Relaxed structures from a DFT study of Pb substituting for Cu at the Σ5 (310)[001] symmetric tilt grain boundary in fcc Cu; one Pb atom per 0.20 nm² of boundary, pulled along its normal at 0 K with the lateral lattice held, 40-site bicrystal 3.6 Å across at its narrowest with boundaries 12 Å apart

They can include metastable forms, forms that only their symmetry keeps from distorting, and reference structures, such as a clean host or a free molecule. Many lattices were held, and may come from another functional. Learned potentials proposed many of the starting structures, and made any amorphous part.

A periodic cell (38 Cu and 2 Pb atoms), relaxed in r2SCAN with the lattice held, which leaves a compressive stress of 6.5 GPa along z:
40
Lattice="3.5828 0 0 0 5.6649 0 0 0 23.3143" pbc="T T T"
Cu 0.895 1.089 0.007
Pb 2.687 4.726 0.008
Cu 0.896 3.135 1.263
Cu 2.687 1.482 1.682
Cu 0.896 5.457 2.232
Cu 2.687 3.742 2.841
Cu 0.896 1.999 3.383
Cu 2.688 0.323 3.908
Cu 0.896 4.28 4.445
Cu 2.687 2.556 5.028
Cu 0.896 0.847 5.574
Cu 2.687 4.815 6.098
Cu 0.896 3.106 6.644
Cu 2.687 1.382 7.227
Cu 0.896 5.339 7.764
Cu 2.687 3.664 8.289
Cu 0.896 1.921 8.832
Cu 2.687 0.207 9.44
Cu 0.895 4.182 9.99
Cu 2.687 2.529 10.409
Pb 0.896 0.94 11.665
Cu 2.686 4.577 11.664
Cu 2.686 2.531 12.921
Cu 0.895 4.184 13.339
Cu 2.686 0.209 13.889
Cu 0.894 1.924 14.498
Cu 2.686 3.667 15.041
Cu 0.894 5.343 15.565
Cu 2.686 1.386 16.102
Cu 0.894 3.11 16.685
Cu 2.686 4.82 17.231
Cu 0.894 0.851 17.755
Cu 2.686 2.561 18.301
Cu 0.894 4.284 18.884
Cu 2.686 0.327 19.421
Cu 0.894 2.003 19.946
Cu 2.686 3.745 20.488
Cu 0.894 5.46 21.097
Cu 2.686 1.484 21.647
Cu 0.895 3.137 22.066

A periodic cell (38 Cu and 2 Pb atoms), relaxed in r2SCAN with the lattice held, which leaves a compressive stress of 0.9 GPa along z:
40
Lattice="3.5828 0 0 0 5.6649 0 0 0 24.0137" pbc="T T T"
Cu 0.895 1.055 0.007
Pb 2.686 4.675 0.009
Cu 0.894 3.086 1.313
Cu 2.686 1.426 1.758
Cu 0.894 5.415 2.32
Cu 2.686 3.7 2.941
Cu 0.894 1.972 3.489
Cu 2.685 0.296 4.035
Cu 0.894 4.262 4.586
Cu 2.685 2.545 5.183
Cu 0.894 0.845 5.739
Cu 2.686 4.817 6.284
Cu 0.894 3.117 6.841
Cu 2.686 1.401 7.437
Cu 0.894 5.366 7.988
Cu 2.686 3.69 8.533
Cu 0.895 1.962 9.082
Cu 2.687 0.247 9.704
Cu 0.895 4.236 10.264
Cu 2.686 2.577 10.709
Pb 0.897 0.988 12.013
Cu 2.687 4.607 12.016
Cu 2.688 2.575 13.32
Cu 0.897 4.234 13.766
Cu 2.688 0.246 14.326
Cu 0.897 1.96 14.947
Cu 2.688 3.689 15.496
Cu 0.897 5.365 16.042
Cu 2.688 1.399 16.592
Cu 0.897 3.117 17.189
Cu 2.688 4.817 17.745
Cu 0.897 0.845 18.291
Cu 2.688 2.544 18.847
Cu 0.897 4.262 19.444
Cu 2.688 0.296 19.994
Cu 0.897 1.973 20.54
Cu 2.688 3.701 21.088
Cu 0.896 5.415 21.71
Cu 2.687 1.427 22.27
Cu 0.896 3.086 22.716

A periodic cell (38 Cu and 2 Pb atoms), relaxed in r2SCAN with the lattice held, which leaves a tensile stress of 3.8 GPa along z:
40
Lattice="3.5828 0 0 0 5.6649 0 0 0 24.7131" pbc="T T T"
Cu 0.898 1.05 0.007
Pb 2.69 4.642 0.004
Cu 0.898 3.056 1.373
Cu 2.69 1.387 1.84
Cu 0.898 5.386 2.416
Cu 2.689 3.676 3.043
Cu 0.898 1.958 3.597
Cu 2.689 0.281 4.165
Cu 0.898 4.251 4.728
Cu 2.689 2.54 5.334
Cu 0.898 0.847 5.902
Cu 2.689 4.823 6.465
Cu 0.898 3.131 7.032
Cu 2.689 1.42 7.638
Cu 0.898 5.39 8.203
Cu 2.689 3.714 8.77
Cu 0.898 1.997 9.322
Cu 2.69 0.286 9.95
Cu 0.898 4.285 10.53
Cu 2.69 2.616 10.993
Pb 0.899 1.032 12.363
Cu 2.69 4.623 12.362
Cu 2.69 2.618 13.731
Cu 0.899 4.286 14.196
Cu 2.69 0.287 14.773
Cu 0.899 1.998 15.401
Cu 2.69 3.716 15.954
Cu 0.899 5.392 16.523
Cu 2.69 1.422 17.085
Cu 0.899 3.132 17.691
Cu 2.69 4.825 18.259
Cu 0.899 0.85 18.823
Cu 2.69 2.543 19.389
Cu 0.899 4.253 19.995
Cu 2.69 0.283 20.56
Cu 0.899 1.959 21.127
Cu 2.69 3.677 21.679
Cu 0.898 5.388 22.309
Cu 2.69 1.388 22.887
Cu 0.898 3.056 23.35

A periodic cell (38 Cu and 2 Pb atoms), relaxed in r2SCAN with the lattice held, which leaves a tensile stress of 7.4 GPa along z:
40
Lattice="3.5828 0 0 0 5.6649 0 0 0 25.4126" pbc="T T T"
Cu 0.899 1.063 -0.002
Pb 2.69 4.608 0.006
Cu 0.899 3.027 1.458
Cu 2.69 1.348 1.92
Cu 0.899 5.356 2.527
Cu 2.69 3.648 3.157
Cu 0.899 1.938 3.715
Cu 2.69 0.263 4.297
Cu 0.899 4.237 4.876
Cu 2.69 2.533 5.489
Cu 0.899 0.846 6.066
Cu 2.69 4.825 6.645
Cu 0.899 3.137 7.221
Cu 2.691 1.434 7.835
Cu 0.899 5.407 8.413
Cu 2.691 3.732 8.996
Cu 0.9 2.021 9.554
Cu 2.691 0.313 10.186
Cu 0.9 4.322 10.789
Cu 2.691 2.643 11.254
Pb 0.9 1.065 12.71
Cu 2.692 4.611 12.706
Cu 2.692 2.646 14.164
Cu 0.901 4.325 14.627
Cu 2.692 0.317 15.233
Cu 0.901 2.025 15.864
Cu 2.692 3.736 16.421
Cu 0.9 5.411 17.004
Cu 2.692 1.437 17.583
Cu 0.9 3.141 18.196
Cu 2.691 4.828 18.773
Cu 0.9 0.849 19.352
Cu 2.691 2.537 19.928
Cu 0.9 4.241 20.542
Cu 2.691 0.268 21.12
Cu 0.9 1.942 21.703
Cu 2.691 3.653 22.261
Cu 0.899 5.361 22.893
Cu 2.691 1.353 23.496
Cu 0.899 3.032 23.96

A periodic cell (38 Cu and 2 Pb atoms), relaxed in r2SCAN with the lattice held, which leaves a tensile stress of 10.0 GPa along z:
40
Lattice="3.5828 0 0 0 5.6649 0 0 0 26.112" pbc="T T T"
Pb 2.695 4.588 0.006
Cu 0.906 3.011 1.565
Cu 2.698 1.318 2.015
Cu 0.907 5.329 2.659
Cu 2.698 3.623 3.283
Cu 0.907 1.918 3.843
Cu 2.698 0.245 4.439
Cu 0.907 4.219 5.032
Cu 2.698 2.522 5.649
Cu 0.907 0.839 6.235
Cu 2.698 4.82 6.825
Cu 0.906 3.137 7.411
Cu 2.698 1.44 8.028
Cu 0.906 5.414 8.621
Cu 2.698 3.741 9.216
Cu 0.906 2.035 9.777
Cu 2.698 0.33 10.403
Cu 0.906 4.341 11.044
Cu 2.697 2.648 11.495
Cu 2.695 4.565 13.05
Pb 0.903 1.083 13.064
Cu 2.691 2.661 14.621
Cu 0.9 4.354 15.07
Cu 2.69 0.343 15.715
Cu 0.899 2.049 16.339
Cu 2.69 3.754 16.899
Cu 0.899 5.426 17.495
Cu 2.69 1.452 18.088
Cu 0.899 3.149 18.705
Cu 2.69 4.832 19.291
Cu 0.899 0.85 19.881
Cu 2.69 2.534 20.467
Cu 0.899 4.231 21.084
Cu 2.691 0.257 21.677
Cu 0.9 1.929 22.272
Cu 2.691 3.635 22.833
Cu 0.9 5.34 23.459
Cu 2.692 1.329 24.1
Cu 0.901 3.021 24.551
Cu 0.904 1.106 26.108

A periodic cell (38 Cu and 2 Pb atoms), relaxed in r2SCAN with the lattice held, which leaves a tensile stress of 11.7 GPa along z:
40
Lattice="3.5828 0 0 0 5.6649 0 0 0 26.8114" pbc="T T T"
Pb 2.696 4.587 0.013
Cu 0.895 2.996 1.688
Cu 2.685 1.291 2.12
Cu 0.893 5.3 2.81
Cu 2.684 3.596 3.418
Cu 0.892 1.895 3.98
Cu 2.683 0.226 4.587
Cu 0.891 4.199 5.194
Cu 2.682 2.507 5.81
Cu 0.89 0.826 6.403
Cu 2.682 4.81 7.003
Cu 0.89 3.13 7.597
Cu 2.681 1.437 8.214
Cu 0.89 5.41 8.819
Cu 2.681 3.74 9.424
Cu 0.89 2.038 9.988
Cu 2.681 0.333 10.602
Cu 0.89 4.344 11.281
Cu 2.683 2.638 11.715
Pb 0.899 1.084 13.418
Cu 2.685 4.486 13.381
Cu 2.704 2.675 15.092
Cu 0.914 4.38 15.525
Cu 2.706 0.371 16.215
Cu 0.914 2.075 16.822
Cu 2.706 3.776 17.385
Cu 0.915 5.445 17.992
Cu 2.706 1.472 18.598
Cu 0.915 3.164 19.214
Cu 2.707 4.845 19.807
Cu 0.915 0.861 20.408
Cu 2.707 2.541 21.001
Cu 0.915 4.234 21.619
Cu 2.707 0.26 22.224
Cu 0.915 1.93 22.829
Cu 2.706 3.633 23.392
Cu 0.915 5.337 24.007
Cu 2.706 1.326 24.687
Cu 0.914 3.032 25.12
Cu 0.905 1.186 26.786

A periodic cell (38 Cu and 2 Pb atoms), relaxed in r2SCAN with the lattice held, which leaves a tensile stress of 10.9 GPa along z:
40
Lattice="3.5828 0 0 0 5.6649 0 0 0 27.5109" pbc="T T T"
Pb 2.72 4.597 0.261
Cu 0.876 2.495 1.812
Cu 2.666 0.84 2.445
Cu 0.875 4.791 3.044
Cu 2.667 3.113 3.592
Cu 0.876 1.425 4.191
Cu 2.667 5.397 4.807
Cu 0.876 3.707 5.405
Cu 2.668 2.026 6.009
Cu 0.876 0.34 6.597
Cu 2.668 4.318 7.2
Cu 0.877 2.636 7.794
Cu 2.668 0.945 8.405
Cu 0.876 4.923 8.993
Cu 2.667 3.24 9.602
Cu 0.876 1.532 10.18
Cu 2.668 5.513 10.802
Cu 0.875 3.846 11.386
Cu 2.667 2.143 11.917
Cu 2.663 4.317 13.163
Pb 0.884 1.07 14.016
Cu 2.721 3.17 15.566
Cu 0.933 4.825 16.198
Cu 2.724 0.874 16.798
Cu 0.931 2.551 17.346
Cu 2.723 4.239 17.945
Cu 0.932 0.267 18.561
Cu 2.723 1.958 19.159
Cu 0.931 3.639 19.763
Cu 2.723 5.325 20.351
Cu 0.931 1.347 20.954
Cu 2.723 3.029 21.548
Cu 0.931 4.72 22.159
Cu 2.723 0.742 22.747
Cu 0.932 2.426 23.356
Cu 2.723 4.133 23.934
Cu 0.931 0.153 24.556
Cu 2.724 1.82 25.14
Cu 0.931 3.523 25.671
Cu 0.933 1.349 26.917

A periodic cell (38 Cu and 2 Pb atoms), relaxed in r2SCAN with the lattice held, which leaves a tensile stress of 10.8 GPa along z:
40
Lattice="3.5828 0 0 0 5.6649 0 0 0 27.1611" pbc="T T T"
Pb 2.706 4.583 0.249
Cu 0.873 2.602 1.74
Cu 2.66 0.944 2.339
Cu 0.87 4.903 2.962
Cu 2.662 3.22 3.514
Cu 0.87 1.532 4.104
Cu 2.661 5.509 4.719
Cu 0.87 3.818 5.32
Cu 2.661 2.134 5.923
Cu 0.869 0.45 6.512
Cu 2.661 4.429 7.112
Cu 0.869 2.747 7.707
Cu 2.661 1.056 8.318
Cu 0.869 5.033 8.907
Cu 2.66 3.352 9.513
Cu 0.869 1.644 10.091
Cu 2.66 5.624 10.714
Cu 0.867 3.96 11.3
Cu 2.661 2.262 11.823
Cu 2.653 4.411 13.101
Pb 0.884 1.088 13.826
Cu 2.72 3.057 15.311
Cu 0.933 4.718 15.896
Cu 2.723 0.76 16.53
Cu 0.931 2.446 17.083
Cu 2.723 4.135 17.668
Cu 0.932 0.157 18.283
Cu 2.722 1.85 18.885
Cu 0.931 3.534 19.488
Cu 2.723 5.219 20.077
Cu 0.931 1.24 20.677
Cu 2.723 2.923 21.272
Cu 0.931 4.615 21.883
Cu 2.723 0.639 22.472
Cu 0.932 2.321 23.079
Cu 2.723 4.029 23.656
Cu 0.931 0.051 24.279
Cu 2.723 1.715 24.866
Cu 0.93 3.416 25.388
Cu 0.935 1.268 26.663

A periodic cell (38 Cu and 2 Pb atoms), relaxed in r2SCAN with the lattice held, which leaves a tensile stress of 10.8 GPa along z:
40
Lattice="3.5828 0 0 0 5.6649 0 0 0 26.9863" pbc="T T T"
Pb 2.65 4.586 0.224
Cu 0.976 2.67 1.697
Cu 2.782 1.004 2.259
Cu 0.986 4.969 2.91
Cu 2.773 3.28 3.465
Cu 0.984 1.591 4.045
Cu 2.775 5.571 4.66
Cu 0.981 3.877 5.263
Cu 2.773 2.192 5.867
Cu 0.982 0.508 6.455
Cu 2.773 4.487 7.055
Cu 0.982 2.804 7.649
Cu 2.773 1.112 8.261
Cu 0.983 5.089 8.852
Cu 2.775 3.408 9.456
Cu 0.982 1.699 10.031
Cu 2.775 0.011 10.66
Cu 0.989 4.012 11.246
Cu 2.772 2.316 11.762
Cu 2.807 4.445 13.064
Pb 0.939 1.087 13.72
Cu 2.615 3.003 15.191
Cu 0.81 4.668 15.754
Cu 2.606 0.703 16.405
Cu 0.818 2.392 16.959
Cu 2.607 4.081 17.539
Cu 0.816 0.1 18.155
Cu 2.609 1.793 18.758
Cu 0.818 3.478 19.362
Cu 2.609 5.161 19.95
Cu 0.817 1.182 20.55
Cu 2.609 2.864 21.145
Cu 0.817 4.557 21.756
Cu 2.608 0.58 22.347
Cu 0.815 2.26 22.951
Cu 2.608 3.969 23.526
Cu 0.815 5.657 24.155
Cu 2.602 1.655 24.742
Cu 0.819 3.352 25.258
Cu 0.784 1.223 26.56

A periodic cell (38 Cu and 2 Pb atoms), relaxed in PBEsol with the lattice held, which leaves a compressive stress of 6.4 GPa along z:
40
Lattice="3.5692 0 0 0 5.6434 0 0 0 23.2259" pbc="T T T"
Cu 0.896 1.072 -0.001
Pb 2.681 4.698 -0.001
Cu 0.896 3.12 1.247
Cu 2.681 1.474 1.66
Cu 0.897 5.43 2.212
Cu 2.681 3.725 2.818
Cu 0.897 1.988 3.36
Cu 2.681 0.32 3.881
Cu 0.897 4.261 4.419
Cu 2.681 2.545 4.999
Cu 0.897 0.841 5.544
Cu 2.681 4.796 6.067
Cu 0.897 3.092 6.612
Cu 2.682 1.376 7.192
Cu 0.897 5.317 7.73
Cu 2.682 3.649 8.251
Cu 0.897 1.911 8.793
Cu 2.681 0.206 9.4
Cu 0.896 4.163 9.951
Cu 2.681 2.516 10.364
Pb 0.896 0.939 11.614
Cu 2.681 4.565 11.61
Cu 2.68 2.519 12.861
Cu 0.896 4.164 13.272
Cu 2.68 0.207 13.824
Cu 0.895 1.913 14.431
Cu 2.68 3.65 14.974
Cu 0.896 5.318 15.493
Cu 2.68 1.376 16.032
Cu 0.895 3.092 16.612
Cu 2.68 4.796 17.158
Cu 0.895 0.841 17.68
Cu 2.68 2.545 18.224
Cu 0.895 4.261 18.805
Cu 2.68 0.32 19.344
Cu 0.895 1.988 19.864
Cu 2.68 3.725 20.405
Cu 0.895 5.431 21.013
Cu 2.681 1.474 21.565
Cu 0.896 3.12 21.977

A periodic cell (38 Cu and 2 Pb atoms), relaxed in PBEsol with the lattice held, which leaves a compressive stress of 0.6 GPa along z:
40
Lattice="3.5692 0 0 0 5.6434 0 0 0 23.9227" pbc="T T T"
Cu 0.887 1.043 0
Pb 2.672 4.651 0.001
Cu 0.888 3.073 1.296
Cu 2.673 1.419 1.737
Cu 0.888 5.39 2.298
Cu 2.673 3.685 2.917
Cu 0.888 1.963 3.465
Cu 2.673 0.293 4.009
Cu 0.888 4.243 4.56
Cu 2.673 2.534 5.153
Cu 0.888 0.84 5.709
Cu 2.673 4.798 6.254
Cu 0.888 3.104 6.809
Cu 2.672 1.395 7.402
Cu 0.888 5.346 7.954
Cu 2.672 3.676 8.497
Cu 0.888 1.953 9.045
Cu 2.673 0.249 9.664
Cu 0.888 4.219 10.225
Cu 2.672 2.566 10.666
Pb 0.887 0.989 11.962
Cu 2.672 4.597 11.961
Cu 2.672 2.567 13.258
Cu 0.888 4.22 13.698
Cu 2.672 0.25 14.259
Cu 0.888 1.954 14.878
Cu 2.672 3.678 15.427
Cu 0.888 5.347 15.97
Cu 2.672 1.397 16.521
Cu 0.888 3.106 17.114
Cu 2.672 4.8 17.67
Cu 0.888 0.842 18.214
Cu 2.672 2.536 18.77
Cu 0.888 4.245 19.363
Cu 2.672 0.295 19.915
Cu 0.888 1.965 20.458
Cu 2.672 3.687 21.007
Cu 0.888 5.391 21.625
Cu 2.672 1.421 22.187
Cu 0.887 3.074 22.627

A periodic cell (38 Cu and 2 Pb atoms), relaxed in PBEsol with the lattice held, which leaves a tensile stress of 4.3 GPa along z:
40
Lattice="3.5692 0 0 0 5.6434 0 0 0 24.6194" pbc="T T T"
Cu 0.887 1.03 0.005
Pb 2.671 4.61 -0.001
Cu 0.887 3.039 1.361
Cu 2.672 1.377 1.819
Cu 0.887 5.358 2.394
Cu 2.671 3.656 3.024
Cu 0.887 1.943 3.577
Cu 2.671 0.273 4.141
Cu 0.887 4.228 4.706
Cu 2.671 2.525 5.309
Cu 0.887 0.838 5.875
Cu 2.671 4.798 6.439
Cu 0.887 3.111 7.004
Cu 2.671 1.408 7.608
Cu 0.887 5.363 8.174
Cu 2.671 3.693 8.736
Cu 0.886 1.981 9.289
Cu 2.671 0.277 9.92
Cu 0.887 4.259 10.496
Cu 2.671 2.597 10.952
Pb 0.886 1.024 12.311
Cu 2.671 4.603 12.312
Cu 2.672 2.596 13.67
Cu 0.887 4.257 14.127
Cu 2.671 0.276 14.702
Cu 0.887 1.978 15.333
Cu 2.672 3.691 15.887
Cu 0.887 5.361 16.449
Cu 2.672 1.405 17.014
Cu 0.887 3.108 17.618
Cu 2.671 4.796 18.184
Cu 0.887 0.834 18.747
Cu 2.672 2.522 19.313
Cu 0.887 4.225 19.917
Cu 2.671 0.27 20.482
Cu 0.887 1.939 21.045
Cu 2.672 3.651 21.599
Cu 0.887 5.354 22.229
Cu 2.672 1.372 22.805
Cu 0.887 3.034 23.262

A periodic cell (38 Cu and 2 Pb atoms), relaxed in PBEsol with the lattice held, which leaves a tensile stress of 8.0 GPa along z:
40
Lattice="3.5692 0 0 0 5.6434 0 0 0 25.3162" pbc="T T T"
Cu 0.886 1.038 0
Pb 2.671 4.572 -0.002
Cu 0.886 3.008 1.442
Cu 2.671 1.334 1.9
Cu 0.886 5.325 2.501
Cu 2.671 3.626 3.135
Cu 0.886 1.92 3.693
Cu 2.671 0.252 4.272
Cu 0.886 4.211 4.852
Cu 2.671 2.514 5.463
Cu 0.886 0.833 6.039
Cu 2.671 4.797 6.617
Cu 0.886 3.116 7.194
Cu 2.671 1.419 7.804
Cu 0.886 5.378 8.384
Cu 2.671 3.71 8.963
Cu 0.886 2.004 9.521
Cu 2.671 0.304 10.155
Cu 0.886 4.295 10.756
Cu 2.671 2.621 11.215
Pb 0.886 1.054 12.655
Cu 2.671 4.588 12.66
Cu 2.67 2.617 14.099
Cu 0.886 4.291 14.558
Cu 2.671 0.3 15.158
Cu 0.886 1.999 15.792
Cu 2.67 3.705 16.35
Cu 0.885 5.373 16.93
Cu 2.67 1.415 17.509
Cu 0.886 3.111 18.12
Cu 2.67 4.792 18.696
Cu 0.886 0.828 19.275
Cu 2.67 2.51 19.851
Cu 0.886 4.207 20.462
Cu 2.67 0.248 21.042
Cu 0.886 1.916 21.621
Cu 2.67 3.622 22.179
Cu 0.886 5.322 22.812
Cu 2.67 1.331 23.414
Cu 0.886 3.005 23.872

A periodic cell (38 Cu and 2 Pb atoms), relaxed in PBEsol with the lattice held, which leaves a tensile stress of 10.7 GPa along z:
40
Lattice="3.5692 0 0 0 5.6434 0 0 0 26.013" pbc="T T T"
Pb 2.672 4.55 0.006
Cu 0.889 2.983 1.54
Cu 2.673 1.296 1.986
Cu 0.889 5.293 2.624
Cu 2.673 3.595 3.253
Cu 0.889 1.894 3.814
Cu 2.673 0.229 4.409
Cu 0.889 4.188 5.002
Cu 2.673 2.498 5.617
Cu 0.889 0.821 6.204
Cu 2.673 4.789 6.793
Cu 0.889 3.111 7.38
Cu 2.673 1.42 7.996
Cu 0.888 5.38 8.589
Cu 2.673 3.715 9.181
Cu 0.889 2.014 9.743
Cu 2.673 0.316 10.376
Cu 0.889 4.312 11.008
Cu 2.673 2.626 11.455
Pb 0.889 1.076 13.009
Cu 2.674 4.548 12.994
Cu 2.673 2.641 14.552
Cu 0.889 4.328 14.995
Cu 2.673 0.333 15.634
Cu 0.889 2.032 16.264
Cu 2.673 3.732 16.825
Cu 0.888 5.398 17.418
Cu 2.673 1.439 18.011
Cu 0.889 3.129 18.628
Cu 2.674 4.807 19.213
Cu 0.889 0.84 19.803
Cu 2.674 2.518 20.39
Cu 0.889 4.209 21.005
Cu 2.673 0.249 21.599
Cu 0.889 1.915 22.191
Cu 2.674 3.616 22.752
Cu 0.889 5.313 23.387
Cu 2.674 1.318 24.016
Cu 0.889 3.004 24.465
Cu 0.888 1.076 25.995

A periodic cell (38 Cu and 2 Pb atoms), relaxed in PBEsol with the lattice held, which leaves a tensile stress of 12.6 GPa along z:
40
Lattice="3.5692 0 0 0 5.6434 0 0 0 26.7098" pbc="T T T"
Pb 2.674 4.548 0.001
Cu 0.889 2.983 1.664
Cu 2.673 1.282 2.088
Cu 0.889 5.278 2.77
Cu 2.673 3.58 3.387
Cu 0.888 1.884 3.951
Cu 2.673 0.22 4.553
Cu 0.889 4.179 5.162
Cu 2.673 2.492 5.775
Cu 0.889 0.818 6.37
Cu 2.673 4.786 6.969
Cu 0.889 3.111 7.564
Cu 2.673 1.425 8.18
Cu 0.889 5.384 8.784
Cu 2.673 3.721 9.387
Cu 0.889 2.023 9.952
Cu 2.674 0.325 10.572
Cu 0.889 4.323 11.248
Cu 2.674 2.622 11.675
Cu 2.679 4.465 13.342
Pb 0.891 1.075 13.351
Cu 2.674 2.635 15.021
Cu 0.889 4.337 15.445
Cu 2.674 0.34 16.124
Cu 0.889 2.039 16.744
Cu 2.674 3.736 17.307
Cu 0.889 5.4 17.91
Cu 2.674 1.441 18.517
Cu 0.889 3.128 19.133
Cu 2.674 4.804 19.725
Cu 0.889 0.836 20.325
Cu 2.674 2.512 20.92
Cu 0.889 4.198 21.535
Cu 2.673 0.239 22.141
Cu 0.889 1.903 22.744
Cu 2.674 3.602 23.307
Cu 0.889 5.3 23.93
Cu 2.674 1.302 24.603
Cu 0.889 3.004 25.029
Cu 0.89 1.158 26.688

A periodic cell (38 Cu and 2 Pb atoms), relaxed in PBEsol with the lattice held, which leaves a tensile stress of 13.6 GPa along z:
40
Lattice="3.5692 0 0 0 5.6434 0 0 0 27.4065" pbc="T T T"
Pb 2.668 4.563 0.005
Cu 0.885 2.993 1.806
Cu 2.669 1.283 2.225
Cu 0.884 5.274 2.938
Cu 2.669 3.576 3.538
Cu 0.884 1.882 4.105
Cu 2.669 0.217 4.717
Cu 0.884 4.173 5.33
Cu 2.669 2.491 5.944
Cu 0.884 0.815 6.542
Cu 2.669 4.784 7.148
Cu 0.884 3.108 7.747
Cu 2.669 1.425 8.36
Cu 0.884 5.381 8.974
Cu 2.669 3.717 9.586
Cu 0.884 2.022 10.152
Cu 2.669 0.325 10.754
Cu 0.884 4.316 11.465
Cu 2.669 2.605 11.883
Pb 0.889 1.056 13.705
Cu 2.676 4.339 13.683
Cu 2.673 2.628 15.508
Cu 0.889 4.339 15.927
Cu 2.673 0.348 16.641
Cu 0.889 2.044 17.24
Cu 2.674 3.739 17.807
Cu 0.889 5.403 18.419
Cu 2.673 1.447 19.033
Cu 0.889 3.13 19.646
Cu 2.674 4.806 20.245
Cu 0.889 0.837 20.851
Cu 2.674 2.513 21.449
Cu 0.889 4.195 22.063
Cu 2.674 0.239 22.676
Cu 0.889 1.903 23.288
Cu 2.673 3.599 23.855
Cu 0.889 5.295 24.456
Cu 2.674 1.303 25.166
Cu 0.888 3.014 25.586
Cu 0.877 1.281 27.389

A periodic cell (38 Cu and 2 Pb atoms), relaxed in PBEsol with the lattice held, which leaves a tensile stress of 12.2 GPa along z:
40
Lattice="3.5692 0 0 0 5.6434 0 0 0 27.7549" pbc="T T T"
Pb 2.676 4.537 0.265
Cu 0.88 2.418 1.846
Cu 2.664 0.767 2.496
Cu 0.879 4.704 3.078
Cu 2.664 3.035 3.633
Cu 0.879 1.352 4.238
Cu 2.664 5.307 4.851
Cu 0.879 3.622 5.45
Cu 2.664 1.947 6.055
Cu 0.879 0.267 6.646
Cu 2.664 4.229 7.249
Cu 0.879 2.551 7.846
Cu 2.663 0.867 8.457
Cu 0.879 4.829 9.047
Cu 2.663 3.152 9.654
Cu 0.879 1.45 10.237
Cu 2.663 5.416 10.863
Cu 0.879 3.755 11.445
Cu 2.664 2.053 11.97
Cu 2.663 4.222 13.227
Pb 0.882 1.094 14.145
Cu 2.677 3.216 15.728
Cu 0.893 4.867 16.381
Cu 2.678 0.929 16.96
Cu 0.893 2.598 17.515
Cu 2.678 4.281 18.121
Cu 0.893 0.325 18.734
Cu 2.678 2.01 19.332
Cu 0.893 3.684 19.938
Cu 2.678 5.365 20.529
Cu 0.893 1.402 21.131
Cu 2.678 3.079 21.728
Cu 0.894 4.763 22.34
Cu 2.678 0.8 22.93
Cu 0.894 2.477 23.536
Cu 2.678 4.179 24.12
Cu 0.894 0.213 24.747
Cu 2.678 1.873 25.328
Cu 0.893 3.574 25.853
Cu 0.894 1.406 27.112

A periodic cell (38 Cu and 2 Pb atoms), relaxed in PBEsol with the lattice held, which leaves a tensile stress of 12.2 GPa along z:
40
Lattice="3.5692 0 0 0 5.6434 0 0 0 27.5807" pbc="T T T"
Pb 2.69 4.551 0.253
Cu 0.878 2.492 1.807
Cu 2.661 0.84 2.438
Cu 0.876 4.78 3.034
Cu 2.661 3.107 3.59
Cu 0.876 1.424 4.19
Cu 2.661 5.382 4.804
Cu 0.876 3.697 5.404
Cu 2.661 2.021 6.008
Cu 0.876 0.341 6.599
Cu 2.661 4.304 7.202
Cu 0.876 2.626 7.799
Cu 2.661 0.941 8.41
Cu 0.876 4.903 9.002
Cu 2.661 3.227 9.607
Cu 0.877 1.525 10.189
Cu 2.662 5.488 10.817
Cu 0.877 3.829 11.401
Cu 2.662 2.128 11.921
Cu 2.662 4.286 13.193
Pb 0.882 1.08 14.043
Cu 2.693 3.147 15.606
Cu 0.91 4.8 16.241
Cu 2.695 0.859 16.834
Cu 0.91 2.531 17.389
Cu 2.695 4.214 17.99
Cu 0.91 0.256 18.605
Cu 2.695 1.94 19.204
Cu 0.91 3.616 19.809
Cu 2.695 5.295 20.4
Cu 0.91 1.332 21.003
Cu 2.695 3.009 21.6
Cu 0.91 4.694 22.211
Cu 2.695 0.73 22.803
Cu 0.91 2.406 23.408
Cu 2.695 4.108 23.99
Cu 0.91 0.144 24.618
Cu 2.695 1.802 25.203
Cu 0.91 3.502 25.721
Cu 0.911 1.347 26.997

A periodic cell (38 Cu and 2 Pb atoms), relaxed in RPBE with the lattice held, which leaves a compressive stress of 5.0 GPa along z:
40
Lattice="3.6801 0 0 0 5.8187 0 0 0 23.9472" pbc="T T T"
Cu 0.92 1.119 0.002
Pb 2.76 4.845 0.003
Cu 0.92 3.215 1.297
Cu 2.761 1.521 1.723
Cu 0.921 5.601 2.291
Cu 2.761 3.84 2.916
Cu 0.921 2.049 3.471
Cu 2.761 0.328 4.007
Cu 0.921 4.392 4.562
Cu 2.761 2.621 5.159
Cu 0.921 0.866 5.72
Cu 2.761 4.942 6.258
Cu 0.921 3.187 6.819
Cu 2.761 1.417 7.416
Cu 0.921 5.481 7.971
Cu 2.761 3.759 8.506
Cu 0.921 1.97 9.062
Cu 2.761 0.207 9.687
Cu 0.921 4.287 10.254
Cu 2.76 2.593 10.681
Pb 0.92 0.964 11.977
Cu 2.76 4.689 11.976
Cu 2.759 2.593 13.271
Cu 0.919 4.287 13.698
Cu 2.758 0.207 14.265
Cu 0.919 1.969 14.89
Cu 2.759 3.759 15.446
Cu 0.919 5.48 15.981
Cu 2.758 1.417 16.536
Cu 0.919 3.187 17.133
Cu 2.758 4.942 17.694
Cu 0.918 0.866 18.232
Cu 2.759 2.621 18.792
Cu 0.918 4.392 19.389
Cu 2.758 0.328 19.945
Cu 0.918 2.049 20.48
Cu 2.758 3.839 21.035
Cu 0.918 5.601 21.66
Cu 2.759 1.521 22.228
Cu 0.919 3.215 22.654
